Relaxed structures from a DFT study of an O vacancy near the interface of amorphous Al2O3 on amorphous InGaZn4O7

They can include metastable forms and reference structures, such as a clean host or a free molecule. Learned potentials proposed many of the starting structures, and made any amorphous part.

A periodic cell (Al52Ga11In11O154Zn44, charge +1, net moment 1 μB), relaxed in HSE06:
272
Lattice="11 0 0 0 11 0 0 0 25.5228" pbc="T T T"
Al 3.679 1.319 0.016
Zn 0.399 0.908 0.15
Al 10.641 4.522 0.068
Zn 2.632 6.74 0.059
O 8.66 7.745 0.265
Zn 10.632 7.937 0.348
Zn 5.185 8.663 0.271
Ga 6.73 0.502 0.454
O 5.327 3.98 0.486
O 7.054 9.718 0.539
O 3.29 8.774 0.69
Zn 3.275 3.959 0.786
In 7.628 5.806 0.851
O 6.001 7.162 1.349
Zn 8.65 2.299 1.463
O 2.857 5.611 1.62
O 3.87 1.966 1.667
O 10.425 1.495 1.788
O 10.816 4.465 1.865
O 0.698 7.697 2.031
O 6.903 1.343 2.069
O 7.796 3.981 2.107
In 7.738 8.495 2.129
In 5.777 3.202 2.405
Zn 4.445 6.514 2.399
Zn 1.137 5.811 2.469
Zn 2.342 8.886 2.487
O 8.542 6.601 2.666
O 1.683 10.693 2.863
Zn 10.743 10.917 2.92
Ga 2.987 0.997 3.029
Zn 0.301 2.885 3.014
O 9.473 9.414 3.009
O 4.818 4.883 3.403
Zn 10.441 7.762 3.584
O 3.741 7.943 3.585
O 2.134 2.525 3.728
In 8.849 4.843 3.745
O 6.887 9.583 3.653
O 4.378 0.111 3.809
Zn 6.337 0.62 3.843
O 5.779 2.502 4.372
O 1.8 5.553 4.41
Zn 5.205 8.96 4.453
O 10.223 3.484 4.581
Ga 8.594 9.994 4.639
In 3.243 4.002 4.676
O 10.251 0.161 4.853
Zn 5.679 5.724 4.941
O 0.842 8.402 4.888
Zn 2.534 7.372 5.048
O 9.88 6.346 5.071
O 7.643 0.377 5.427
O 7.518 5.041 5.375
Zn 0.899 10.294 5.449
O 6.295 7.395 5.593
Zn 4.243 0.548 5.686
In 0.308 4.871 5.752
O 8.875 8.648 5.844
Ga 8.068 6.892 5.963
Zn 9.359 1.433 6.059
O 4.567 4.575 6.117
O 2.4 0.274 6.191
In 6.444 3.212 6.225
O 4.96 9.758 6.209
O 1.761 3.624 6.654
In 10.684 7.924 6.655
O 3.219 7.717 6.822
Zn 6.544 10.785 6.937
O 5.347 1.461 7.023
Zn 1.511 1.691 7.049
O 8.198 2.472 7.187
Zn 5.322 8.144 7.264
O 0.744 9.503 7.436
Zn 2.873 9.614 7.395
O 0.529 6.163 7.45
O 10.704 1.461 7.632
O 8.717 6.93 7.77
Zn 4.66 5.101 8
O 6.235 4.039 8.214
Zn 2.315 6.81 8.234
O 6.693 9.587 8.436
Ga 1.945 3.861 8.525
Zn 4.23 1.212 8.593
Zn 9.724 2.868 8.59
O 5.579 6.741 8.553
Zn 0.065 10.821 8.675
Zn 7.013 2.39 8.846
O 2.545 2.148 8.888
Zn 7.288 5.629 8.874
O 3.828 10.329 8.939
Zn 10.223 5.728 8.999
O 3.086 5.138 9.127
In 8.289 8.532 9.185
O 0.376 4.006 9.431
O 8.77 4.472 9.37
O 9.508 10.125 9.688
O 5.693 1.405 9.941
O 2.344 7.757 9.853
O 8.575 2.045 10.102
Zn 5.679 10.248 10.102
O 10.458 7.133 10.295
O 1.171 10.967 10.28
O 7.528 7.088 10.445
Zn 5.516 7.274 10.411
In 2.844 9.616 10.7
Ga 8.58 0.37 10.826
In 2.151 1.694 10.98
Ga 8.431 3.679 11.138
Ga 1.101 7.264 11.079
Zn 3.475 5.1 11.245
O 4.755 8.844 11.247
O 7.206 10.335 11.328
Ga 5.41 2.47 11.404
O 6.611 3.889 11.373
Zn 0.415 4.397 11.405
Zn 10.784 9.956 11.425
O 3.709 3.178 11.499
Zn 8.992 6.952 11.749
O 3.491 0.322 11.82
O 9.611 4.935 11.86
O 4.95 6.136 11.957
O 1.718 5.767 12.057
O 1.216 8.812 12.061
O 9.788 0.415 12.188
O 0.738 2.65 12.163
O 9.437 8.647 12.664
Zn 6.481 5.303 12.79
O 8.479 2.635 12.896
Zn 4.749 7.85 12.982
Zn 7.775 9.578 13.013
O 5.641 1.628 13.138
Ga 10.203 1.964 13.131
Al 4.124 0.534 13.421
O 8.014 6.235 13.63
Zn 0.05 8.576 13.716
Zn 9.678 5.278 13.812
O 3.028 7.529 13.884
Al 2.028 6.069 14.032
Ga 7.133 2.416 14.116
Zn 4.324 3.254 14.074
O 6.367 8.325 14.096
Zn 1.579 2.686 14.158
O 2.748 4.432 14.234
O 0.248 6.663 14.243
O 3.202 1.659 14.302
O 6.209 4.061 14.346
O 4.252 9.983 14.33
O 0.204 1.237 14.433
O 10.56 3.73 14.399
O 7.256 10.643 14.592
Al 2.887 8.917 14.942
O 1.274 9.628 14.861
Al 7.586 7.319 14.986
Al 5.829 9.763 15.223
Al 0.391 10.994 15.575
O 7.836 1.888 15.762
O 9.047 7.822 15.872
Al 8.178 0.179 15.962
O 4.378 5.687 16.012
O 1.855 6.009 16.003
O 9.749 10.396 15.986
O 4.6 3.244 16.149
Al 10.777 3.778 16.113
Al 2.992 4.438 16.145
Al 5.923 4.769 16.057
Al 0.212 6.698 16.059
O 1.514 3.272 16.265
O 6.845 6.367 16.25
O 5.365 0.157 16.52
O 10.122 5.418 16.592
O 3.212 8.392 16.584
O 6.403 8.901 16.67
O 7.412 4.152 17
Al 9.738 8.943 17.014
O 0.906 0.561 17.075
Al 4.846 1.765 17.062
O 0.34 8.172 17.062
O 9.867 2.894 17.26
Al 3.53 6.509 17.38
Al 1.626 2.014 17.527
Al 7.991 2.526 17.523
Al 8.563 5.378 17.543
O 7.794 0.021 17.711
Al 6.462 7.472 17.787
Al 1.924 8.609 17.793
O 3.299 1.526 17.916
O 3.124 4.723 17.941
Al 6.14 10.248 17.927
O 6.16 2.313 18.17
O 5.022 6.639 18.433
O 7.825 6.625 18.581
O 2.418 7.172 18.611
O 9.503 9.381 18.733
O 2.184 9.993 18.788
O 1.107 2.971 18.915
O 8.826 1.912 19.102
Al 10.211 3.119 19.114
O 9.18 4.611 19.114
O 6.084 8.851 19.053
Al 9.013 0.139 19.219
Al 3.334 0.274 19.161
O 5.095 0.103 19.257
Al 2.476 4.181 19.452
Al 5.68 3.126 19.628
O 6.391 4.7 19.951
Al 5.179 5.965 20.049
O 1.198 5.308 20.12
O 10.77 0.329 20.193
O 3.89 3.114 20.168
Al 8.115 5.613 20.153
O 0.706 8.35 20.192
Al 9.95 8.458 20.196
Al 2.077 6.975 20.328
Al 1.19 10.108 20.38
Al 5.122 8.662 20.517
O 7.787 10.854 20.509
O 2.533 0.355 20.716
Al 6.134 0.359 20.732
O 3.591 5.609 20.677
O 9.242 6.968 20.686
O 3.382 8.372 20.902
O 5.977 2.087 21.037
O 10.605 3.119 20.97
O 5.983 7.173 21.111
Al 0.476 4.547 21.504
Al 10.8 1.487 21.57
O 9.635 9.444 21.62
O 5.405 10.006 21.616
Al 4.44 2.594 21.825
O 8.162 5.204 21.98
O 1.956 6.717 22.203
Al 8.416 10.583 22.172
O 1.099 9.999 22.309
Al 9.256 6.718 22.43
Al 2.475 0.237 22.473
O 9.32 1.181 22.503
O 1.934 4.095 22.488
Al 3.328 5.407 22.533
O 4.033 1.151 22.74
O 10.626 5.493 22.681
Al 3.055 8.166 22.689
O 1.183 1.516 22.777
O 4.689 4.055 22.751
O 6.878 0.447 22.948
O 4.352 6.987 23.032
Al 6.102 7.215 22.964
O 7.849 7.508 23.209
Al 10.591 9.502 23.259
Al 5.192 10.6 23.334
O 10.406 7.77 23.42
Al 7.989 1.71 23.513
Al 0.738 6.66 23.539
O 3.397 9.853 23.452
Al 7.858 4.624 23.561
Al 1.636 2.922 23.771
O 8.884 10.002 23.853
O 5.979 8.867 23.974
O 6.446 5.573 24.137
O 1.953 7.957 24.2
Al 4.965 4.612 24.423
O 3.353 5.315 24.47
Al 7.822 8.78 24.536
O 3.053 2.75 24.782
O 0.303 3.027 24.915
O 8.913 4.738 25.009
Al 2.193 9.588 24.969
O 0.322 9.807 25.006
O 5.117 0.405 25.064
O 8.001 1.64 25.231
O 0.528 6.002 25.195
O 2.266 0.314 25.447

A periodic cell (Al52Ga11In11O154Zn44, charge +1, net moment 1 μB), relaxed in HSE06:
272
Lattice="11 0 0 0 11 0 0 0 25.5228" pbc="T T T"
Zn 2.593 6.803 0.046
Zn 0.413 0.962 0.098
Al 3.71 1.339 0.136
O 8.469 7.616 0.12
Al 10.71 4.406 0.162
O 2.358 0.287 0.354
O 5.477 4.171 0.419
Zn 5.128 8.6 0.386
Ga 6.771 0.548 0.455
In 7.369 5.704 0.529
O 7.165 9.786 0.578
Zn 3.353 4.027 0.689
O 3.222 8.713 0.725
Zn 10.269 7.242 0.831
Zn 8.652 2.371 1.419
O 6.011 7.198 1.502
O 2.891 5.628 1.583
O 3.961 2.103 1.725
O 10.419 1.537 1.777
O 10.901 4.415 1.931
O 7.793 4.094 2.041
O 6.945 1.413 2.058
O 0.731 7.615 2.103
In 7.754 8.434 2.113
In 5.803 3.26 2.409
Zn 4.418 6.518 2.457
O 8.948 6.68 2.493
Zn 2.312 8.873 2.538
Zn 1.244 5.756 2.568
Zn 10.701 10.943 2.857
Ga 3.007 1.001 3.01
O 9.492 9.418 2.976
Zn 0.312 2.825 3.09
O 1.668 10.669 3.082
O 4.8 4.875 3.422
In 8.927 4.914 3.647
Zn 10.465 7.78 3.647
O 3.741 7.955 3.623
O 6.92 9.565 3.627
O 4.412 0.123 3.766
Zn 6.369 0.637 3.821
O 2.148 2.49 3.764
O 5.813 2.514 4.367
Zn 5.257 8.941 4.447
O 1.849 5.531 4.469
O 10.219 3.509 4.586
Ga 8.619 9.996 4.611
In 3.267 3.953 4.722
O 10.272 0.169 4.827
Zn 5.696 5.72 4.943
O 0.888 8.401 4.916
O 9.901 6.345 5.104
Zn 2.57 7.359 5.097
Zn 1.029 10.341 5.215
O 7.555 5.062 5.273
O 7.661 0.375 5.402
O 6.321 7.389 5.597
Zn 4.267 0.524 5.666
In 0.31 4.868 5.78
O 8.907 8.647 5.818
Zn 9.384 1.42 6.049
Ga 8.101 6.885 5.96
O 4.601 4.57 6.129
O 2.426 0.261 6.193
In 6.488 3.216 6.204
O 5.004 9.758 6.184
O 1.774 3.603 6.658
In 10.719 7.968 6.668
O 3.251 7.72 6.859
Zn 6.57 10.788 6.922
O 5.366 1.462 7.008
Zn 1.515 1.661 7.051
O 8.22 2.462 7.176
Zn 5.325 8.155 7.267
Zn 2.822 9.611 7.421
O 0.547 6.178 7.46
O 0.78 9.485 7.506
O 10.712 1.457 7.637
O 8.724 6.935 7.771
Zn 4.69 5.097 8.008
O 6.279 4.048 8.192
Zn 2.329 6.803 8.256
O 6.706 9.602 8.436
Ga 1.966 3.841 8.526
Zn 4.243 1.192 8.57
Zn 9.733 2.867 8.585
O 5.596 6.745 8.554
Zn 0.067 10.819 8.682
Zn 7.018 2.382 8.829
O 2.56 2.129 8.891
Zn 7.312 5.639 8.87
O 3.838 10.314 8.939
Zn 10.244 5.732 8.996
O 3.11 5.118 9.127
In 8.293 8.534 9.181
O 0.396 4.001 9.428
O 8.791 4.473 9.365
O 9.508 10.124 9.7
O 5.696 1.404 9.93
O 2.382 7.725 9.89
O 8.578 2.042 10.095
Zn 5.685 10.247 10.102
O 10.471 7.125 10.307
O 1.179 10.962 10.291
O 7.536 7.091 10.446
Zn 5.52 7.275 10.41
In 2.853 9.608 10.703
Ga 8.58 0.371 10.832
In 2.162 1.686 10.984
Ga 8.435 3.675 11.126
Ga 1.111 7.254 11.094
Zn 3.481 5.095 11.235
O 4.768 8.843 11.257
O 7.198 10.353 11.344
Ga 5.415 2.46 11.397
O 6.615 3.881 11.361
Zn 0.419 4.385 11.398
Zn 10.787 9.956 11.427
O 3.716 3.171 11.512
Zn 8.998 6.951 11.747
O 3.5 0.312 11.826
O 9.616 4.923 11.855
O 4.952 6.13 11.952
O 1.722 5.749 12.062
O 1.212 8.807 12.067
O 9.79 0.412 12.193
O 0.744 2.642 12.169
O 9.422 8.645 12.672
Zn 6.48 5.291 12.777
O 8.477 2.627 12.891
Zn 4.75 7.838 12.984
Zn 7.762 9.58 13.021
O 5.643 1.623 13.136
Ga 10.203 1.962 13.134
Al 4.132 0.519 13.427
O 8.01 6.221 13.617
Zn 0.041 8.562 13.712
Zn 9.673 5.261 13.801
O 3.022 7.513 13.874
Al 2.022 6.049 14.022
Ga 7.133 2.412 14.112
Zn 1.585 2.664 14.15
Zn 4.326 3.241 14.058
O 6.359 8.313 14.117
O 2.739 4.406 14.228
O 0.24 6.643 14.23
O 3.209 1.642 14.312
O 6.21 4.056 14.339
O 4.25 9.97 14.346
O 0.207 1.23 14.435
O 10.537 3.713 14.407
O 7.227 10.639 14.604
Al 2.882 8.896 14.936
O 1.267 9.611 14.864
Al 7.587 7.297 14.976
Al 5.82 9.743 15.252
Al 0.387 10.982 15.569
O 7.826 1.884 15.764
O 9.069 7.787 15.837
Al 8.155 0.175 15.967
O 4.369 5.666 15.989
O 1.84 5.982 15.987
Al 0.198 6.678 16.046
O 9.73 10.394 15.963
O 4.611 3.232 16.141
Al 10.765 3.758 16.118
Al 2.981 4.415 16.125
Al 5.919 4.757 16.05
O 6.837 6.359 16.246
O 1.5 3.247 16.266
O 5.343 0.142 16.564
O 10.118 5.399 16.611
O 3.22 8.351 16.569
O 6.446 8.908 16.701
O 7.412 4.141 17
Al 9.743 8.93 16.959
O 0.902 0.532 17.077
Al 4.857 1.773 17.078
O 0.342 8.158 17.05
O 9.858 2.875 17.275
Al 3.535 6.475 17.365
Al 1.623 1.987 17.522
Al 7.984 2.509 17.531
Al 8.549 5.37 17.545
O 7.769 0.057 17.724
Al 6.428 7.458 17.792
Al 1.937 8.578 17.785
O 3.305 1.545 17.927
O 3.109 4.692 17.918
Al 6.123 10.251 17.971
O 6.169 2.332 18.19
O 5.027 6.553 18.419
O 7.799 6.616 18.577
O 2.432 7.133 18.594
O 9.466 9.391 18.66
O 2.271 9.978 18.745
O 1.103 2.929 18.926
O 8.838 1.891 19.138
Al 10.208 3.105 19.116
O 9.165 4.589 19.134
O 5.945 8.83 19.054
Al 8.973 0.117 19.215
Al 3.371 0.288 19.158
O 5.125 0.142 19.323
Al 2.483 4.142 19.425
Al 5.727 3.138 19.664
O 6.422 4.725 20.025
O 0.72 8.32 20.039
O 1.189 5.255 20.106
Al 5.165 5.968 20.077
Al 10.001 8.473 20.058
O 10.783 0.195 20.202
O 3.934 3.167 20.175
Al 8.13 5.633 20.154
Al 2.058 6.936 20.305
Al 1.289 10.024 20.33
O 9.298 6.986 20.542
Al 4.992 8.688 20.544
O 7.768 10.771 20.523
O 2.519 0.363 20.686
O 3.548 5.677 20.692
Al 6.136 0.363 20.849
O 3.224 8.435 20.892
O 10.614 3.067 20.992
O 6.006 2.118 21.089
O 5.837 7.214 21.147
Al 10.821 1.4 21.528
Al 0.585 4.452 21.511
O 9.599 9.238 21.625
O 5.312 10.007 21.677
Al 4.46 2.684 21.863
O 8.214 5.529 22.07
O 1.773 6.668 22.221
Al 8.95 7.299 22.228
O 1.2 9.786 22.218
Al 8.4 10.439 22.186
Al 2.496 0.227 22.436
O 9.36 1.034 22.433
O 2.064 3.989 22.427
Al 3.293 5.495 22.542
O 4.028 1.196 22.707
O 4.747 4.183 22.739
Al 2.753 8.3 22.674
O 1.183 1.437 22.772
O 6.896 0.413 22.925
O 10.692 5.095 22.881
O 7.576 8.051 22.941
O 4.125 7.171 23.021
Al 5.892 7.406 23.023
Al 9.027 4.554 23.24
Al 10.647 9.445 23.32
O 10.268 7.661 23.379
Al 5.136 10.63 23.409
Al 8.089 1.655 23.459
Al 0.606 6.6 23.613
O 3.3 9.961 23.553
Al 1.699 2.86 23.741
O 8.946 9.996 23.883
O 5.802 8.992 24.146
O 6.263 6.071 24.23
O 1.755 8.016 24.238
Al 5.038 4.833 24.359
O 3.324 5.34 24.457
Al 7.736 8.898 24.562
O 3.074 2.7 24.798
O 0.429 10.159 24.794
O 0.374 2.963 24.912
O 9.029 4.65 25.018
O 5.145 0.499 25.09
Al 2.164 9.666 25.058
O 8.008 1.687 25.177
O 0.466 5.957 25.281

A periodic cell (Al52Ga11In11O154Zn44), relaxed in HSE06:
272
Lattice="11 0 0 0 11 0 0 0 25.5228" pbc="T T T"
O 2.266 0.302 0.019
Al 3.681 1.312 0.048
Zn 2.643 6.739 0.048
Zn 0.374 0.932 0.1
Al 10.633 4.525 0.052
O 8.659 7.761 0.263
Zn 10.625 7.939 0.307
Zn 5.184 8.669 0.284
Ga 6.758 0.489 0.432
O 5.324 3.966 0.479
O 7.023 9.697 0.563
Zn 3.283 3.994 0.73
O 3.287 8.771 0.707
In 7.641 5.808 0.775
Zn 8.649 2.305 1.395
O 6.016 7.151 1.356
O 2.868 5.618 1.622
O 3.878 1.955 1.696
O 10.44 1.501 1.787
O 10.822 4.465 1.86
O 0.696 7.699 2.002
O 6.898 1.339 2.06
O 7.796 3.978 2.085
In 7.732 8.476 2.13
In 5.782 3.188 2.389
Zn 1.138 5.811 2.44
Zn 4.463 6.506 2.387
Zn 2.331 8.871 2.49
O 8.588 6.601 2.648
Zn 10.708 10.927 2.893
Ga 2.993 0.983 3.043
Zn 0.308 2.884 3.001
O 9.47 9.407 3.016
O 1.672 10.664 3.01
O 4.832 4.876 3.399
Zn 10.424 7.732 3.536
O 3.751 7.932 3.583
O 2.133 2.508 3.747
In 8.855 4.834 3.708
O 6.897 9.564 3.67
O 4.39 0.081 3.809
Zn 6.352 0.607 3.82
O 5.752 2.484 4.374
O 1.804 5.543 4.399
Zn 5.192 8.979 4.44
O 10.231 3.493 4.571
In 3.258 3.997 4.648
Ga 8.605 9.98 4.65
O 0.861 8.389 4.84
O 10.259 0.149 4.854
Zn 5.692 5.722 4.93
Zn 2.549 7.347 5.035
O 9.875 6.357 5.077
Zn 0.999 10.312 5.276
O 7.646 0.369 5.427
O 7.527 5.022 5.352
O 6.315 7.383 5.6
Zn 4.271 0.565 5.679
In 0.309 4.876 5.741
O 8.878 8.656 5.892
Ga 8.089 6.875 5.964
Zn 9.365 1.413 6.062
O 4.566 4.575 6.107
O 2.42 0.29 6.169
In 6.452 3.21 6.208
O 4.954 9.751 6.214
In 10.729 7.959 6.604
O 1.745 3.623 6.66
O 3.222 7.702 6.812
Zn 6.548 10.77 6.933
O 5.364 1.457 7.037
Zn 1.496 1.685 7.019
O 8.202 2.468 7.18
Zn 5.319 8.124 7.248
O 0.521 6.184 7.437
O 0.788 9.505 7.422
Zn 2.876 9.617 7.371
O 10.702 1.458 7.639
O 8.683 6.885 7.782
Zn 4.653 5.095 7.989
O 6.234 4.036 8.202
Zn 2.31 6.809 8.229
O 6.696 9.587 8.442
Ga 1.938 3.851 8.523
Zn 4.222 1.206 8.59
Zn 9.716 2.868 8.587
O 5.564 6.736 8.557
Zn 0.076 10.803 8.653
Zn 7 2.38 8.83
O 2.538 2.139 8.888
Zn 7.283 5.625 8.86
O 3.828 10.321 8.934
Zn 10.21 5.736 8.975
O 3.081 5.13 9.123
In 8.293 8.515 9.16
O 0.369 4.015 9.426
O 8.765 4.468 9.377
O 9.506 10.114 9.674
O 5.683 1.404 9.942
O 2.347 7.743 9.857
O 8.561 2.04 10.096
Zn 5.679 10.242 10.1
O 10.452 7.125 10.294
O 1.168 10.96 10.273
O 7.523 7.094 10.447
Zn 5.514 7.272 10.413
In 2.841 9.611 10.691
Ga 8.576 0.36 10.809
In 2.145 1.69 10.979
Ga 8.423 3.676 11.134
Ga 1.097 7.257 11.077
Zn 3.47 5.099 11.243
O 4.752 8.842 11.25
O 7.196 10.348 11.336
Ga 5.403 2.468 11.406
O 6.604 3.886 11.382
Zn 0.402 4.399 11.398
Zn 10.778 9.946 11.408
O 3.702 3.176 11.494
Zn 8.985 6.953 11.748
O 3.483 0.316 11.821
O 9.6 4.932 11.866
O 4.945 6.135 11.962
O 1.711 5.762 12.058
O 1.209 8.807 12.054
O 9.788 0.411 12.168
O 0.728 2.65 12.157
O 9.429 8.652 12.661
Zn 6.477 5.303 12.798
O 8.477 2.631 12.9
Zn 4.746 7.851 12.987
Zn 7.767 9.584 13.018
O 5.633 1.63 13.143
Ga 10.198 1.954 13.12
Al 4.115 0.533 13.422
O 8.009 6.24 13.637
Zn 0.045 8.583 13.711
Zn 9.671 5.276 13.817
O 3.022 7.531 13.885
Al 2.019 6.07 14.038
Ga 7.131 2.414 14.124
Zn 4.319 3.252 14.086
O 6.366 8.335 14.101
Zn 1.564 2.693 14.163
O 2.743 4.433 14.233
O 0.238 6.671 14.239
O 3.187 1.66 14.293
O 4.249 9.986 14.339
O 0.192 1.233 14.427
O 10.566 3.739 14.41
O 6.208 4.062 14.353
O 7.253 10.653 14.599
Al 2.882 8.917 14.948
O 1.27 9.633 14.856
Al 7.584 7.325 14.996
Al 5.828 9.772 15.238
Al 0.384 10.995 15.576
O 7.836 1.892 15.77
O 9.053 7.822 15.877
Al 8.173 0.182 15.976
O 4.367 5.686 16.012
O 1.837 6.007 15.994
O 9.744 10.396 15.992
O 4.594 3.243 16.15
Al 10.781 3.789 16.127
Al 2.983 4.442 16.148
Al 5.922 4.779 16.065
Al 0.197 6.712 16.057
O 6.818 6.383 16.247
O 1.515 3.269 16.268
O 5.366 0.158 16.531
O 10.125 5.426 16.607
O 3.205 8.391 16.587
O 6.418 8.912 16.68
O 7.42 4.166 17.002
Al 9.733 8.947 17.031
O 0.907 0.568 17.068
Al 4.846 1.767 17.07
O 0.339 8.183 17.063
O 9.864 2.909 17.27
Al 3.531 6.509 17.391
Al 1.63 2.015 17.538
Al 7.991 2.534 17.532
Al 8.582 5.369 17.578
O 7.795 0.028 17.723
Al 6.462 7.475 17.795
Al 1.921 8.613 17.806
O 3.302 1.523 17.921
O 3.114 4.728 17.941
Al 6.145 10.257 17.951
O 6.162 2.326 18.162
O 5.024 6.631 18.431
O 7.831 6.631 18.584
O 2.417 7.173 18.616
O 9.501 9.388 18.747
O 2.192 10.003 18.788
O 1.108 2.979 18.915
O 8.824 1.918 19.108
Al 10.213 3.119 19.133
O 9.184 4.616 19.141
O 6.071 8.846 19.057
Al 9.012 0.145 19.25
Al 3.35 0.275 19.174
O 5.111 0.113 19.276
Al 2.479 4.192 19.463
Al 5.68 3.128 19.628
O 6.389 4.702 19.94
O 1.194 5.313 20.126
Al 5.178 5.962 20.054
O 10.771 0.345 20.195
O 3.889 3.12 20.165
Al 8.117 5.631 20.185
O 0.705 8.362 20.184
Al 9.947 8.476 20.227
Al 2.074 6.981 20.337
Al 1.188 10.12 20.385
Al 5.123 8.658 20.535
O 7.79 10.853 20.53
O 2.532 0.364 20.715
O 3.583 5.613 20.671
O 9.249 6.985 20.706
Al 6.147 0.362 20.789
O 3.377 8.376 20.905
O 5.973 2.093 21.027
O 10.614 3.117 20.977
O 5.978 7.166 21.113
Al 0.473 4.551 21.512
Al 10.773 1.486 21.599
O 9.64 9.477 21.637
O 5.385 10.001 21.629
Al 4.451 2.601 21.827
O 8.135 5.255 21.989
O 1.957 6.723 22.209
Al 8.416 10.627 22.227
O 1.109 9.992 22.303
Al 2.48 0.24 22.471
O 9.311 1.188 22.529
O 1.93 4.103 22.501
Al 3.334 5.413 22.542
Al 9.223 6.701 22.461
O 4.031 1.16 22.735
O 4.677 4.075 22.733
O 10.626 5.5 22.679
Al 3.054 8.179 22.696
O 1.181 1.507 22.791
O 6.866 0.462 22.94
O 4.35 6.994 23.028
Al 6.115 7.187 22.98
O 7.84 7.564 23.194
Al 10.582 9.507 23.261
Al 5.204 10.606 23.349
O 10.401 7.77 23.445
Al 7.93 1.875 23.495
Al 7.835 4.429 23.503
Al 0.735 6.66 23.536
O 3.388 9.871 23.472
Al 1.637 2.919 23.773
O 8.89 9.995 23.878
O 5.958 8.872 23.989
O 6.476 5.59 24.132
O 1.955 7.964 24.207
Al 5.022 4.605 24.404
O 3.394 5.308 24.483
Al 7.809 8.792 24.536
O 3.043 2.725 24.791
O 0.308 3.02 24.921
O 8.937 4.772 24.995
Al 2.195 9.598 24.983
O 0.33 9.83 24.994
O 5.117 0.408 25.075
O 8.091 1.51 25.226
O 0.564 5.985 25.187
